Relaxed point defects in HfSi (Pnma)

Each is one defect in a periodic cell, named by the atoms that it adds and removes. Nearby atoms may have rearranged, and its site needn't be the most stable one. Unless it was free, the lattice is the bulk crystal's, which may come from another functional.

Bi in place of one Hf atom (BiHf23Si24), relaxed in PBEsol:
48
Lattice="6.825 7.515 0 13.6499 3.7575 -5.2023 -27.2999 -7.515 0" pbc="T T T"
Bi -12.591 -2.81 -4.741
Hf 1.181 0.935 -4.573
Si -3.697 -0.957 -4.469
Si -10.475 -0.907 -4.474
Hf -5.611 0.922 -4.521
Si -3.652 2.789 -4.474
Si 3.103 2.81 -4.479
Si 9.963 2.819 -4.465
Hf 1.198 4.703 -4.535
Hf 8.041 4.685 -4.533
Si 9.94 6.591 -4.476
Hf 14.86 8.472 -4.529
Si -0.297 2.839 -3.359
Si 6.529 6.535 -3.363
Si -13.981 -0.882 -3.281
Si -7.109 -0.939 -3.309
Hf -2.205 0.908 -3.265
Si -7.144 2.768 -3.277
Si 6.54 2.827 -3.315
Hf 11.429 8.486 -3.253
Hf -15.89 -2.81 -3.237
Hf -9.031 0.936 -3.23
Hf -2.175 4.704 -3.243
Hf 4.606 4.679 -3.24
Si 0.229 0.935 -2.067
Hf -18.251 -4.694 -1.936
Hf -11.449 -0.932 -1.942
Hf -4.6 -0.945 -1.936
Si -13.355 0.964 -1.854
Hf -4.618 2.806 -1.938
Hf 2.225 2.819 -1.945
Si 0.304 4.695 -1.857
Si 7.139 4.706 -1.852
Hf 9.055 6.587 -1.946
Si -13.4 -2.825 -1.83
Si -6.531 0.915 -1.844
Si -16.76 -2.827 -0.718
Si -9.955 0.922 -0.719
Si -3.119 0.944 -0.723
Si -16.69 0.956 -0.738
Hf -1.216 2.829 -0.67
Si -3.122 4.699 -0.744
Si 3.719 4.708 -0.711
Hf 5.62 6.577 -0.667
Hf -21.644 -4.665 -0.64
Hf -8.028 -0.951 -0.64
Hf -14.842 -0.936 -0.649
Hf -8.041 2.793 -0.647

Bi in place of one Si atom (BiHf24Si23), relaxed in PBEsol:
48
Lattice="6.825 7.515 0 13.6499 3.7575 -5.2023 -27.2999 -7.515 0" pbc="T T T"
Hf -12.462 -2.813 -4.568
Hf -5.606 0.913 -4.559
Hf 14.856 8.482 -4.559
Si -10.542 -0.929 -4.488
Si -3.703 -0.944 -4.465
Si -3.714 2.821 -4.484
Si 3.133 2.847 -4.472
Si 9.959 2.81 -4.471
Hf 1.197 4.707 -4.547
Hf 8.046 4.688 -4.547
Si 9.977 6.558 -4.474
Hf 1.304 0.941 -4.359
Si -13.992 -0.836 -3.424
Si -7.149 2.716 -3.418
Hf -15.866 -2.829 -3.267
Si -7.12 -0.942 -3.338
Hf -2.203 0.932 -3.262
Si -0.298 2.827 -3.341
Si 6.538 2.83 -3.336
Hf -2.228 4.706 -3.26
Si 6.548 6.567 -3.33
Hf -9.054 0.918 -3.25
Hf 4.62 4.701 -3.249
Hf 11.416 8.491 -3.249
Hf -11.344 -0.823 -1.968
Hf -4.503 2.704 -1.96
Hf -18.243 -4.69 -1.942
Hf -4.603 -0.945 -1.943
Si -6.52 0.928 -1.873
Si -13.354 0.96 -1.878
Hf 2.198 2.845 -1.944
Si 0.278 4.71 -1.877
Si 7.133 4.69 -1.876
Hf 9.05 6.57 -1.937
Si 0.283 0.941 -1.846
Bi -13.285 -2.812 -1.738
Hf -21.683 -4.689 -0.664
Si -16.736 -2.818 -0.726
Hf -8.029 -0.931 -0.659
Si -9.949 0.949 -0.706
Si -3.081 0.902 -0.716
Si -16.816 0.978 -0.731
Hf -1.215 2.834 -0.688
Si -3.129 4.707 -0.725
Si 3.707 4.698 -0.73
Hf 5.63 6.552 -0.682
Hf -14.923 -0.816 -0.627
Hf -8.071 2.716 -0.613
